Relaxed structures: P63/mmc Re(0001) on I-42d CuGaS2(103)

8 cells of Re(0001) on 1 of CuGaS2(103), with [11-20] along [010]; the film is strained by −0.1% and −3.6% in the plane and +1.1% along its normal. The learned potential PET-MAD placed the film on the substrate, for up to three pairs of terminations. DFT then relaxed up to 6 Å on each side of the interface, with the rest of the substrate held and the rest of the film rigid, and the same atoms of each slab alone.

The interface (16 Cu, 16 Ga, 48 Re and 32 S atoms), relaxed in r2SCAN+rVV10:
112
Lattice="5.3055 0 0 -2.6528 9.5236 0 0 0 50.4" pbc="T T F"
S -1.63 8.848 7.489
Cu 2.532 0.661 8.115
S -1.418 5.256 8.107
Cu -0.427 7.234 8.509
Ga -0.41 3.707 9.193
S 4.034 1.616 9.275
Ga 2.722 9.225 9.465
S 1.332 7.414 9.896
Cu 2.847 5.596 10.102
S 1.325 3.845 10.633
Cu 2.58 1.969 11.034
S 1.306 0.111 11.381
Ga 0.02 7.828 11.718
S -1.345 6.007 12.081
Ga 0.003 4.203 12.486
S 3.979 2.358 12.829
Cu 0 0.533 13.194
S 1.329 8.23 13.559
Cu 2.653 6.403 13.923
S 1.326 4.579 14.289
Ga 2.653 2.75 14.652
S 1.324 0.923 15.016
Ga 0 8.62 15.38
S -1.326 6.791 15.743
Cu 0 4.967 16.109
S 3.982 3.14 16.473
Cu 0 1.313 16.837
S 1.326 9.012 17.203
Ga 2.653 7.183 17.566
S 1.324 5.357 17.93
Ga 2.653 3.53 18.294
S 1.326 1.701 18.657
Cu 0 9.4 19.023
S -1.324 7.573 19.387
Cu 0 5.747 19.752
S 3.979 3.922 20.117
Ga 0 2.093 20.48
S 3.977 0.267 20.844
Ga 2.653 7.963 21.209
S 1.326 6.135 21.571
Cu 2.653 4.31 21.937
S 1.329 2.483 22.301
Cu 2.653 0.657 22.666
S -1.326 8.356 23.031
Ga 0 6.527 23.394
S 3.977 4.7 23.758
Ga 0 2.873 24.123
S 3.979 1.045 24.486
Cu 2.617 8.718 24.823
S 1.327 6.887 25.221
Cu 2.671 5.084 25.611
S 1.321 3.266 25.982
Ga 2.616 1.407 26.26
S -1.301 9.069 26.592
Ga 0.021 7.224 27.08
S -1.374 5.47 27.481
Cu 0.051 3.732 27.82
S 4.042 1.819 27.995
Cu 2.471 9.381 28.236
S 1.289 7.574 28.912
Ga 3.05 6.125 29.54
Ga 2.783 1.69 29.832
S 0.994 4.239 29.902
S -1.436 9.052 30.049
Re 1.157 2.628 31.672
Re 5.09 0.31 31.78
Re -0.194 5.041 31.805
Re 2.51 4.979 31.772
Re -1.46 7.383 31.773
Re 1.164 7.4 31.833
Re 2.516 0.239 31.93
Re 3.854 2.652 31.97
Re 1.147 4.188 33.906
Re 2.494 6.561 33.923
Re -0.137 1.809 34.01
Re 2.477 1.822 33.988
Re 3.811 4.216 34.041
Re -0.152 6.595 33.982
Re -1.505 8.935 33.979
Re 1.172 8.934 34.007
Re 2.491 0.245 36.287
Re 5.154 0.248 36.314
Re 1.173 2.634 36.322
Re 3.823 2.632 36.297
Re -0.148 5.011 36.296
Re 2.482 5.004 36.299
Re -1.486 7.388 36.293
Re 1.181 7.393 36.293
Re -0.159 1.796 38.505
Re 2.494 1.796 38.505
Re 1.167 4.177 38.505
Re 3.82 4.177 38.505
Re -0.159 6.558 38.505
Re 2.494 6.558 38.505
Re -1.485 8.939 38.505
Re 1.167 8.939 38.505
Re 2.493 0.222 40.771
Re 5.146 0.222 40.771
Re 1.167 2.603 40.771
Re 3.82 2.603 40.771
Re -0.16 4.984 40.771
Re 2.493 4.984 40.771
Re -1.486 7.365 40.771
Re 1.167 7.365 40.771
Re -0.16 1.792 42.936
Re 2.493 1.792 42.936
Re 1.167 4.173 42.936
Re 3.819 4.173 42.936
Re -0.16 6.554 42.936
Re 2.493 6.554 42.936
Re -1.486 8.935 42.936
Re 1.167 8.935 42.936

The slab of I-42d CuGaS2(103) alone (16 Cu, 16 Ga and 32 S atoms), relaxed in r2SCAN+rVV10:
64
Lattice="5.3055 0 0 -2.6528 9.5236 0 0 0 38.4" pbc="T T F"
S -1.63 8.848 7.638
Cu 2.532 0.661 8.265
S -1.418 5.256 8.256
Cu -0.427 7.234 8.658
Ga -0.41 3.707 9.342
S 4.034 1.616 9.424
Ga 2.722 9.225 9.614
S 1.332 7.414 10.046
Cu 2.847 5.596 10.251
S 1.325 3.845 10.782
Cu 2.58 1.969 11.183
S 1.306 0.111 11.531
Ga 0.02 7.828 11.868
S -1.345 6.007 12.23
Ga 0.003 4.203 12.635
S 3.979 2.358 12.978
Cu 0 0.533 13.344
S 1.329 8.23 13.708
Cu 2.653 6.403 14.072
S 1.326 4.579 14.438
Ga 2.653 2.75 14.801
S 1.324 0.923 15.165
Ga 0 8.62 15.529
S -1.326 6.791 15.892
Cu 0 4.967 16.258
S 3.982 3.14 16.622
Cu 0 1.313 16.986
S 1.326 9.012 17.352
Ga 2.653 7.183 17.715
S 1.324 5.357 18.079
Ga 2.653 3.53 18.444
S 1.326 1.701 18.807
Cu 0 9.4 19.172
S -1.324 7.573 19.537
Cu 0 5.747 19.901
S 3.979 3.922 20.266
Ga 0 2.093 20.629
S 3.977 0.267 20.994
Ga 2.653 7.963 21.358
S 1.326 6.135 21.721
Cu 2.653 4.31 22.086
S 1.329 2.483 22.451
Cu 2.653 0.657 22.815
S -1.326 8.356 23.181
Ga 0 6.527 23.544
S 3.977 4.7 23.908
Ga 0 2.873 24.272
S 3.979 1.045 24.635
Cu 2.649 8.736 24.998
S 1.315 6.921 25.378
Cu 2.654 5.097 25.757
S 1.322 3.255 26.113
Ga 2.68 1.434 26.458
S -1.359 9.165 26.823
Ga 0.009 7.402 27.226
S -1.224 5.437 27.516
Cu 0.071 3.604 28.039
S 3.962 1.789 28.308
Ga 2.31 5.689 28.836
Cu -2.493 9.511 28.801
S 1.343 7.671 29.04
Ga 2.186 1.928 29.734
S 1.326 4.038 29.927
S 1.192 0.375 30.75

The strained slab of P63/mmc Re(0001) alone (48 Re atoms), relaxed in r2SCAN+rVV10:
48
Lattice="5.3055 0 0 -2.6528 9.5236 0 0 0 25.6" pbc="T T F"
Re 2.502 0.272 7.263
Re 5.155 0.272 7.263
Re 1.175 2.653 7.263
Re 3.828 2.653 7.263
Re -0.151 5.033 7.263
Re 2.502 5.033 7.263
Re -1.478 7.414 7.263
Re 1.175 7.414 7.263
Re -0.156 1.841 9.395
Re 2.497 1.841 9.395
Re 1.171 4.221 9.395
Re 3.823 4.221 9.395
Re -0.156 6.602 9.395
Re 2.497 6.602 9.395
Re -1.482 8.983 9.395
Re 1.171 8.983 9.395
Re 2.503 0.254 11.713
Re 5.156 0.254 11.713
Re 1.177 2.635 11.713
Re 3.83 2.635 11.713
Re -0.149 5.016 11.713
Re 2.503 5.016 11.713
Re -1.476 7.397 11.713
Re 1.177 7.397 11.713
Re -0.148 1.802 13.925
Re 2.505 1.802 13.925
Re 1.179 4.183 13.925
Re 3.831 4.183 13.925
Re -0.148 6.564 13.925
Re 2.505 6.564 13.925
Re -1.474 8.945 13.925
Re 1.179 8.945 13.925
Re 2.504 0.228 16.19
Re 5.157 0.228 16.19
Re 1.178 2.609 16.19
Re 3.831 2.609 16.19
Re -0.148 4.99 16.19
Re 2.504 4.99 16.19
Re -1.475 7.371 16.19
Re 1.178 7.371 16.19
Re -0.149 1.798 18.356
Re 2.504 1.798 18.356
Re 1.178 4.179 18.356
Re 3.831 4.179 18.356
Re -0.149 6.56 18.356
Re 2.504 6.56 18.356
Re -1.475 8.941 18.356
Re 1.178 8.941 18.356

The interface (16 Cu, 16 Ga, 48 Re and 32 S atoms), relaxed in r2SCAN+rVV10:
112
Lattice="5.3055 0 0 -2.6528 9.5236 0 0 0 50.4" pbc="T T F"
S 3.842 0.803 7.408
S 1.322 6.67 8.228
Ga 2.185 8.774 8.423
S 1.344 3.039 9.134
Ga 2.302 5.022 9.33
Cu 2.83 1.152 9.375
S -1.349 8.917 9.86
Cu 0.097 7.101 10.134
S -1.229 5.278 10.653
Ga 0.002 3.321 10.933
S 3.947 1.549 11.341
Ga 2.679 9.28 11.712
S 1.323 7.458 12.054
Cu 2.633 5.607 12.406
S 1.314 3.783 12.79
Cu 2.653 1.97 13.165
S 1.326 0.145 13.531
Ga 0 7.84 13.894
S -1.329 6.013 14.258
Ga 0 4.187 14.622
S 3.979 2.358 14.985
Cu 0 0.533 15.351
S 1.329 8.23 15.715
Cu 2.653 6.403 16.079
S 1.326 4.579 16.445
Ga 2.653 2.75 16.808
S 1.324 0.923 17.172
Ga 0 8.62 17.536
S -1.326 6.791 17.899
Cu 0 4.967 18.265
S 3.982 3.14 18.629
Cu 0 1.313 18.994
S 1.326 9.012 19.359
Ga 2.653 7.183 19.722
S 1.324 5.357 20.087
Ga 2.653 3.53 20.451
S 1.326 1.701 20.814
Cu 0 9.4 21.179
S -1.324 7.573 21.544
Cu 0 5.747 21.908
S 3.979 3.922 22.273
Ga 0 2.093 22.636
S 3.977 0.267 23.001
Ga 2.653 7.963 23.365
S 1.326 6.135 23.728
Cu 2.653 4.31 24.093
S 1.329 2.483 24.458
Cu 2.653 0.657 24.822
S -1.31 8.343 25.161
Ga 0.04 6.531 25.602
S 3.979 4.71 25.927
Ga -0.013 2.893 26.266
S 3.998 1.044 26.589
Cu 2.571 8.683 26.936
S 1.36 6.834 27.441
Cu 2.731 5.046 27.785
S 1.293 3.249 28.129
Ga 2.562 1.375 28.353
S -1.131 8.922 28.529
Ga 0.608 7.634 29.612
Cu 1.007 4.853 29.73
S 3.734 5.347 29.923
Cu 2.51 9.2 29.875
S 3.99 1.934 30.063
Re 3.879 3.701 31.67
Re -0.085 6.037 31.766
Re 2.541 1.286 31.947
Re 2.532 6.024 31.909
Re 1.231 8.427 31.944
Re -0.05 1.283 31.986
Re 1.231 3.624 32.034
Re -1.403 8.437 31.999
Re 3.888 2.115 34.044
Re -0.112 4.486 34.018
Re 2.583 4.479 34.033
Re -1.411 6.86 34.032
Re 1.219 6.849 34.103
Re 2.55 9.23 34.095
Re -0.082 9.253 34.101
Re 1.239 2.097 34.167
Re -0.105 1.274 36.401
Re 2.561 1.28 36.401
Re 1.223 3.669 36.351
Re 3.881 3.657 36.407
Re -0.098 6.043 36.416
Re 2.557 6.037 36.37
Re -1.424 8.415 36.372
Re 1.227 8.41 36.407
Re 1.225 2.106 38.599
Re 3.878 2.106 38.599
Re -0.101 4.487 38.599
Re 2.552 4.487 38.599
Re -1.428 6.868 38.599
Re 1.225 6.868 38.599
Re -0.101 9.249 38.599
Re 2.552 9.249 38.599
Re -0.102 1.299 40.864
Re 2.551 1.299 40.864
Re 1.225 3.68 40.864
Re 3.877 3.68 40.864
Re -0.102 6.06 40.864
Re 2.551 6.06 40.864
Re -1.428 8.441 40.864
Re 1.225 8.441 40.864
Re 1.224 2.11 43.03
Re 3.877 2.11 43.03
Re -0.102 4.491 43.03
Re 2.551 4.491 43.03
Re -1.428 6.872 43.03
Re 1.224 6.872 43.03
Re -0.102 9.252 43.03
Re 2.551 9.252 43.03

The slab of I-42d CuGaS2(103) alone (16 Cu, 16 Ga and 32 S atoms), relaxed in r2SCAN+rVV10:
64
Lattice="5.3055 0 0 -2.6528 9.5236 0 0 0 38.4" pbc="T T F"
S 3.842 0.803 7.638
S 1.322 6.67 8.458
Ga 2.185 8.774 8.653
S 1.344 3.039 9.364
Cu 2.83 1.152 9.605
Ga 2.302 5.022 9.56
S -1.349 8.917 10.09
Cu 0.097 7.101 10.364
S -1.229 5.278 10.883
Ga 0.002 3.321 11.164
S 3.947 1.549 11.571
Ga 2.679 9.28 11.942
S 1.323 7.458 12.284
Cu 2.633 5.607 12.636
S 1.314 3.783 13.02
Cu 2.653 1.97 13.395
S 1.326 0.145 13.761
Ga 0 7.84 14.124
S -1.329 6.013 14.488
Ga 0 4.187 14.852
S 3.979 2.358 15.215
Cu 0 0.533 15.581
S 1.329 8.23 15.945
Cu 2.653 6.403 16.309
S 1.326 4.579 16.675
Ga 2.653 2.75 17.038
S 1.324 0.923 17.402
Ga 0 8.62 17.767
S -1.326 6.791 18.129
Cu 0 4.967 18.495
S 3.982 3.14 18.859
Cu 0 1.313 19.224
S 1.326 9.012 19.589
Ga 2.653 7.183 19.952
S 1.324 5.357 20.317
Ga 2.653 3.53 20.681
S 1.326 1.701 21.044
Cu 0 9.4 21.409
S -1.324 7.573 21.774
Cu 0 5.747 22.138
S 3.979 3.922 22.503
Ga 0 2.093 22.866
S 3.977 0.267 23.231
Ga 2.653 7.963 23.595
S 1.326 6.135 23.958
Cu 2.653 4.31 24.323
S 1.329 2.483 24.688
Cu 2.653 0.657 25.052
S -1.334 8.349 25.426
Ga 0.002 6.51 25.764
S 3.961 4.705 26.166
Ga 0.021 2.884 26.526
S 3.963 1.075 26.864
Cu 2.603 8.76 27.233
S 1.324 6.876 27.621
Cu 2.827 5.092 28.146
S 1.326 3.291 28.358
Ga 2.74 1.492 28.785
S -1.263 9.106 28.994
Ga -0.408 7.007 29.063
Cu -0.431 3.492 29.75
Cu -0.118 0.523 30.147
S -1.432 5.462 30.141
S 3.685 1.87 30.769
